Relaxed structures from a DFT study of EtOH adsorbed on Si(111), with one H on each top Si atom

They can include metastable forms and reference structures, such as a clean host or a free molecule. Learned potentials proposed many of the starting structures, and made any amorphous part.

A slab (C2H24OSi54), relaxed in r2SCAN+rVV10 with the first 27 atoms held:
81
Lattice="11.531 0 0 -5.7655 9.9862 0 0 0 31" pbc="T T F"
H 1.922 1.11 5
H 5.766 1.11 5
H 9.609 1.11 5
H 0 4.438 5
H 3.844 4.438 5
H 7.687 4.438 5
H -1.922 7.767 5
H 1.922 7.767 5
H 5.766 7.767 5
Si 1.922 1.11 6.496
Si 5.766 1.11 6.496
Si 9.609 1.11 6.496
Si 0 4.438 6.496
Si 3.844 4.438 6.496
Si 7.687 4.438 6.496
Si -1.922 7.767 6.496
Si 1.922 7.767 6.496
Si 5.766 7.767 6.496
Si 0 0 7.28
Si 3.844 0 7.28
Si 7.687 0 7.28
Si -1.922 3.329 7.28
Si 1.922 3.329 7.28
Si 5.766 3.329 7.28
Si -3.844 6.657 7.28
Si 0 6.657 7.28
Si 3.844 6.657 7.28
Si -1.921 3.329 9.629
Si 1.921 3.327 9.623
Si 5.767 3.329 9.629
Si -3.843 6.657 9.629
Si 0 6.659 9.63
Si 3.845 6.659 9.629
Si -1.919 9.983 9.631
Si 1.923 9.984 9.632
Si 5.765 9.985 9.63
Si 0.002 2.218 10.412
Si 3.842 2.219 10.404
Si 7.689 2.218 10.415
Si -1.921 5.548 10.416
Si 1.923 5.544 10.406
Si 5.766 5.548 10.416
Si -3.843 8.876 10.416
Si 0.003 8.876 10.431
Si 3.845 8.876 10.425
Si 3.837 2.224 12.75
Si 0 2.219 12.762
Si 7.694 2.219 12.768
Si -1.919 5.547 12.768
Si 1.922 5.547 12.752
Si 5.766 5.549 12.768
Si -3.843 8.876 12.767
Si 0.007 8.871 12.791
Si 3.844 8.876 12.781
Si 1.923 1.11 13.524
Si 5.759 1.12 13.511
Si 9.616 1.111 13.538
Si 0.006 4.437 13.524
Si 3.842 4.438 13.521
Si 7.689 4.438 13.529
Si -1.925 7.765 13.534
Si 1.931 7.752 13.542
Si 5.769 7.766 13.535
H 1.932 1.116 15.02
H 9.639 1.135 15.03
H 5.714 1.175 15.006
H 0.012 4.439 15.02
H 3.836 4.43 15.017
H 7.689 4.434 15.025
H 1.948 7.69 15.03
H -1.941 7.756 15.03
H 5.776 7.763 15.03
H 7.398 0.811 16.209
H 0.088 9.017 16.203
O 1.913 9.949 16.569
C 0.75 9.277 17.042
H 1.112 8.34 17.469
H 5.391 1.034 17.643
C 5.758 0.098 18.075
H -0.872 9.527 18.442
H 6.402 0.341 18.922

A slab (C2H24OSi54), relaxed in r2SCAN+rVV10 with the first 27 atoms held:
81
Lattice="11.531 0 0 -5.7655 9.9862 0 0 0 31" pbc="T T F"
H 1.922 1.11 5
H 5.766 1.11 5
H 9.609 1.11 5
H 0 4.438 5
H 3.844 4.438 5
H 7.687 4.438 5
H -1.922 7.767 5
H 1.922 7.767 5
H 5.766 7.767 5
Si 1.922 1.11 6.496
Si 5.766 1.11 6.496
Si 9.609 1.11 6.496
Si 0 4.438 6.496
Si 3.844 4.438 6.496
Si 7.687 4.438 6.496
Si -1.922 7.767 6.496
Si 1.922 7.767 6.496
Si 5.766 7.767 6.496
Si 0 0 7.28
Si 3.844 0 7.28
Si 7.687 0 7.28
Si -1.922 3.329 7.28
Si 1.922 3.329 7.28
Si 5.766 3.329 7.28
Si -3.844 6.657 7.28
Si 0 6.657 7.28
Si 3.844 6.657 7.28
Si 0.001 0 9.629
Si 3.844 0.002 9.629
Si 7.689 0.002 9.63
Si 1.924 3.328 9.629
Si 5.766 3.327 9.632
Si 9.609 3.327 9.63
Si -3.844 6.658 9.629
Si 0.003 6.657 9.624
Si 3.844 6.658 9.629
Si 0.002 2.219 10.416
Si 3.845 2.22 10.424
Si 7.688 2.219 10.427
Si -1.918 5.549 10.406
Si 1.923 5.548 10.414
Si 5.766 5.547 10.415
Si -3.842 8.877 10.416
Si 0.001 8.874 10.408
Si 3.845 8.877 10.416
Si 0.004 2.22 12.767
Si 3.847 2.22 12.778
Si 7.687 2.215 12.785
Si 1.925 5.549 12.763
Si 5.762 5.55 12.767
Si -1.911 5.554 12.754
Si -3.841 8.879 12.768
Si 0.003 8.876 12.754
Si 3.845 8.876 12.768
Si 1.925 1.11 13.535
Si 5.763 1.098 13.536
Si 9.617 1.108 13.533
Si 0.004 4.439 13.526
Si 3.842 4.44 13.537
Si 7.697 4.449 13.51
Si -1.916 7.769 13.523
Si 1.921 7.768 13.526
Si 5.769 7.768 13.529
H 1.92 1.107 15.03
H 5.75 1.053 15.025
H 9.629 1.101 15.029
H -0.002 4.444 15.022
H 3.827 4.458 15.03
H 7.731 4.492 15.008
H -1.91 7.763 15.019
H 1.916 7.771 15.022
H 5.769 7.763 15.025
H 6.048 4.032 16.128
H 7.527 2.22 16.259
O 5.768 3.268 16.642
C 6.939 2.599 17.108
H 5.867 0.765 17.423
H 7.578 3.291 17.671
C 6.499 1.453 17.986
H 7.365 0.904 18.358
H 5.928 1.823 18.837

A slab (C2H24OSi54), relaxed in r2SCAN+rVV10 with the first 27 atoms held:
81
Lattice="11.531 0 0 -5.7655 9.9862 0 0 0 31" pbc="T T F"
H 1.922 1.11 5
H 5.766 1.11 5
H 9.609 1.11 5
H 0 4.438 5
H 3.844 4.438 5
H 7.687 4.438 5
H -1.922 7.767 5
H 1.922 7.767 5
H 5.766 7.767 5
Si 1.922 1.11 6.496
Si 5.766 1.11 6.496
Si 9.609 1.11 6.496
Si 0 4.438 6.496
Si 3.844 4.438 6.496
Si 7.687 4.438 6.496
Si -1.922 7.767 6.496
Si 1.922 7.767 6.496
Si 5.766 7.767 6.496
Si 0 0 7.28
Si 3.844 0 7.28
Si 7.687 0 7.28
Si -1.922 3.329 7.28
Si 1.922 3.329 7.28
Si 5.766 3.329 7.28
Si -3.844 6.657 7.28
Si 0 6.657 7.28
Si 3.844 6.657 7.28
Si 0.003 -0.001 9.63
Si 3.841 -0.001 9.631
Si 7.687 0.002 9.625
Si -1.922 3.329 9.628
Si 1.922 3.328 9.629
Si 5.765 3.328 9.63
Si -3.843 6.659 9.631
Si 0 6.657 9.629
Si 3.844 6.656 9.629
Si 0.001 2.219 10.414
Si 3.844 2.218 10.418
Si 7.688 2.219 10.415
Si -1.921 5.547 10.416
Si 1.922 5.547 10.416
Si 5.767 5.547 10.417
Si -3.843 8.875 10.43
Si 0.002 8.877 10.409
Si 3.843 8.878 10.406
Si 0.003 2.219 12.765
Si 3.845 2.217 12.771
Si 7.686 2.218 12.766
Si -1.919 5.549 12.766
Si 1.922 5.547 12.768
Si 5.766 5.543 12.77
Si -3.837 8.876 12.789
Si 0.003 8.878 12.757
Si 3.837 8.88 12.753
Si 1.922 1.114 13.539
Si 5.767 1.106 13.531
Si 9.611 1.109 13.524
Si 0.001 4.437 13.53
Si 3.843 4.436 13.532
Si 7.692 4.436 13.529
Si -1.907 7.765 13.533
Si 1.922 7.768 13.524
Si 5.755 7.768 13.514
H 1.915 1.132 15.034
H 5.77 1.101 15.026
H 9.614 1.1 15.02
H -0.001 4.436 15.025
H 3.845 4.439 15.028
H 7.692 4.425 15.025
H -1.863 7.769 15.022
H 1.925 7.775 15.02
H 5.699 7.768 15.011
H -3.775 6.739 16.144
H -4.549 8.937 16.233
O -3.767 8.73 16.755
C -3.8 7.339 17.066
H -1.677 7.277 17.39
H 6.805 7.086 17.598
C -2.597 7.026 17.921
H -2.573 5.965 18.172
H -2.625 7.604 18.845

A slab (C2H24OSi54), relaxed in r2SCAN+rVV10 with the first 27 atoms held:
81
Lattice="11.531 0 0 -5.7655 9.9862 0 0 0 31" pbc="T T F"
H 1.922 1.11 5
H 5.766 1.11 5
H 9.609 1.11 5
H 0 4.438 5
H 3.844 4.438 5
H 7.687 4.438 5
H -1.922 7.767 5
H 1.922 7.767 5
H 5.766 7.767 5
Si 1.922 1.11 6.496
Si 5.766 1.11 6.496
Si 9.609 1.11 6.496
Si 0 4.438 6.496
Si 3.844 4.438 6.496
Si 7.687 4.438 6.496
Si -1.922 7.767 6.496
Si 1.922 7.767 6.496
Si 5.766 7.767 6.496
Si 0 0 7.28
Si 3.844 0 7.28
Si 7.687 0 7.28
Si -1.922 3.329 7.28
Si 1.922 3.329 7.28
Si 5.766 3.329 7.28
Si -3.844 6.657 7.28
Si 0 6.657 7.28
Si 3.844 6.657 7.28
Si 0.001 -0.001 9.631
Si 7.688 0 9.628
Si -1.921 3.33 9.63
Si 1.921 3.329 9.629
Si 5.769 3.329 9.625
Si -3.843 6.66 9.631
Si 0 6.657 9.629
Si 3.844 6.657 9.629
Si -1.923 9.984 9.63
Si 0 2.219 10.416
Si 3.847 2.22 10.406
Si 7.689 2.219 10.415
Si -1.921 5.549 10.419
Si 1.923 5.548 10.416
Si 5.767 5.546 10.411
Si -3.843 8.877 10.43
Si 0.001 8.876 10.414
Si 3.844 8.877 10.415
Si -0.003 2.221 12.769
Si 3.852 2.223 12.753
Si 7.688 2.221 12.766
Si -1.922 5.548 12.771
Si 1.923 5.548 12.768
Si 5.767 5.546 12.758
Si -3.845 8.871 12.789
Si 0 8.874 12.765
Si 3.845 8.874 12.765
Si 1.931 1.119 13.513
Si 5.767 1.108 13.524
Si 9.607 1.107 13.528
Si 0.002 4.439 13.532
Si 3.847 4.438 13.524
Si 7.686 4.439 13.531
Si -1.915 7.765 13.539
Si 1.923 7.767 13.529
Si 5.758 7.757 13.534
H 5.758 1.11 15.02
H 9.599 1.111 15.024
H 1.959 1.168 15.01
H 0.004 4.436 15.028
H 3.851 4.431 15.02
H 7.682 4.438 15.027
H 5.738 7.72 15.024
H -1.895 7.763 15.034
H 1.925 7.769 15.025
H -3.427 9.439 16.198
H -5.71 9.903 16.156
O -3.992 8.883 16.743
C -5.162 9.63 17.07
H 5.228 7.848 17.441
H 0.874 0.576 17.581
C 5.502 8.771 17.956
H 4.588 9.302 18.225
H 6.035 8.506 18.87
